Relaxed surfaces of CdP2 (Pna21)

Miller indices refer to the conventional cell with roughly a = 9.9 Å, b = 5.4 Å, c = 5.2 Å. A slab's termination, or an adsorbate's site, needn't be the most stable one. Unless it was free, the lattice is the bulk crystal's, which may come from another functional.

A (100) slab (8 Cd and 16 P atoms), relaxed in r2SCAN+rVV10:
24
Lattice="5.1727 0 0 0 5.4084 0 0 0 32.2643" pbc="T T F"
P 1.965 2.889 7.322
Cd 3.673 4.755 7.602
P 3.077 1.555 8.627
P 0.601 3.909 8.758
P 4.689 2.409 9.889
Cd 1.293 0.563 10.215
Cd 3.899 3.277 12.141
P 2.107 5.113 12.462
P 3.126 1.254 13.589
P 0.541 4.2 13.721
P 4.692 0.34 14.846
Cd 1.308 2.176 15.17
Cd 3.894 4.88 17.094
P 2.106 3.044 17.418
P 3.128 1.496 18.543
P 0.539 3.958 18.675
P 4.694 2.409 19.802
Cd 1.313 0.573 20.123
Cd 3.879 3.267 22.05
P 2.103 5.113 22.375
P 3.187 1.204 23.506
P 0.49 4.26 23.637
Cd 1.086 2.051 24.662
P 4.551 0.185 24.943

A (110) slab (12 Cd and 24 P atoms), relaxed in r2SCAN+rVV10:
36
Lattice="5.1727 0 0 0 11.2851 0 0 0 28.1332" pbc="T T F"
Cd 1.323 1.757 8.115
P 0.28 3.95 8.085
P 3.231 9.486 8.053
P 2.099 5.205 8.285
Cd 1.493 7.613 8.563
P 2.218 11.044 9.15
P 4.656 8.793 9.626
P 4.597 3.519 10.077
P 2.972 5.01 10.27
P 0.537 10.481 10.484
Cd 3.95 1.092 10.571
Cd 3.833 7.182 11.433
Cd 1.21 4.051 11.867
P 3.083 0.73 12.98
P 0.478 6.277 13.024
Cd 1.242 10.196 12.971
P 2.05 7.815 13.206
P 2.05 2.494 13.718
P 4.636 0.098 14.415
P 4.637 6.062 14.927
P 3.064 7.6 15.109
P 0.496 1.862 15.153
Cd 3.828 3.681 15.162
Cd 3.796 9.826 16.266
Cd 1.246 6.695 16.7
Cd 1.364 1.5 17.563
P 3.123 3.396 17.649
P 0.386 8.867 17.864
P 2.01 10.358 18.056
P 2.07 5.084 18.507
P 4.804 2.833 18.983
Cd 4.079 6.264 19.57
P 4.685 8.672 19.849
Cd 3.909 0.835 20.018
P 2.866 9.927 20.048
P 0.645 4.391 20.08

A (111) slab (12 Cd and 24 P atoms), relaxed in r2SCAN+rVV10 with the first 12 atoms held:
36
Lattice="7.4838 0 0 3.5753 10.5866 0 0 0 23.3549" pbc="T T F"
Cd 7.825 7.837 10.687
P 5.9 6.122 10.762
P 2.333 6.184 10.965
P 5.652 1.982 11.263
Cd 3.089 2.276 11.397
Cd 4.083 9.638 11.367
P 4.157 7.12 11.675
Cd 6.831 4.077 12.077
P 1.91 4.386 12.171
P 6.066 0.29 12.556
P 7.899 9.524 12.582
P 2.5 0.109 12.668
P 9.436 7.336 7.07
P 5.973 7.357 7.29
P 1.881 3.181 7.546
Cd 3.905 8.708 7.821
P 7.799 8.208 8.124
Cd 7.08 3.81 8.294
Cd 4.108 0.082 8.456
Cd 2.856 5.327 8.547
P 5.481 5.698 8.65
P 2.174 1.635 9.01
P 0.429 0.29 9.105
P 6.113 1.499 9.141
Cd 4.351 6.296 14.181
P 2.304 4.745 14.285
P 6.343 4.7 14.517
P 2.048 0.672 14.754
Cd 7.936 8.124 14.808
Cd 6.962 1.169 14.93
Cd 3.603 2.602 15.191
P 8.12 5.645 15.362
P 4.181 8.36 15.722
P 9.934 9.404 15.875
P 5.999 9.469 15.937
P 5.872 3.183 15.996

A (100) slab (12 Cd and 24 P atoms), relaxed in r2SCAN+rVV10 with the first 14 atoms held:
36
Lattice="5.1727 0 0 0 5.4084 0 0 0 42.169" pbc="T T F"
Cd 1.278 2.155 15.17
Cd 3.864 4.859 17.095
P 2.077 3.022 17.417
P 3.097 1.474 18.543
P 0.51 3.935 18.673
P 4.664 2.386 19.799
Cd 1.278 0.549 20.122
Cd 3.864 3.253 22.047
P 2.077 5.09 22.37
P 3.097 1.231 23.496
P 0.51 4.178 23.626
P 4.664 0.318 24.752
Cd 1.278 2.155 25.074
Cd 3.864 4.859 26.999
P 1.942 2.872 7.321
Cd 3.651 4.736 7.602
P 3.055 1.537 8.627
P 0.579 3.892 8.757
P 4.666 2.392 9.889
Cd 1.27 0.547 10.214
Cd 3.875 3.259 12.14
P 2.082 5.095 12.462
P 3.099 1.237 13.589
P 0.516 4.182 13.721
P 4.663 0.32 14.847
P 2.077 3.024 27.322
P 3.103 1.478 28.448
P 0.513 3.941 28.58
P 4.668 2.391 29.707
Cd 1.288 0.555 30.029
Cd 3.856 3.251 31.955
P 2.08 5.097 32.28
P 3.166 1.188 33.412
P 0.469 4.241 33.542
Cd 1.064 2.032 34.567
P 4.528 0.168 34.848
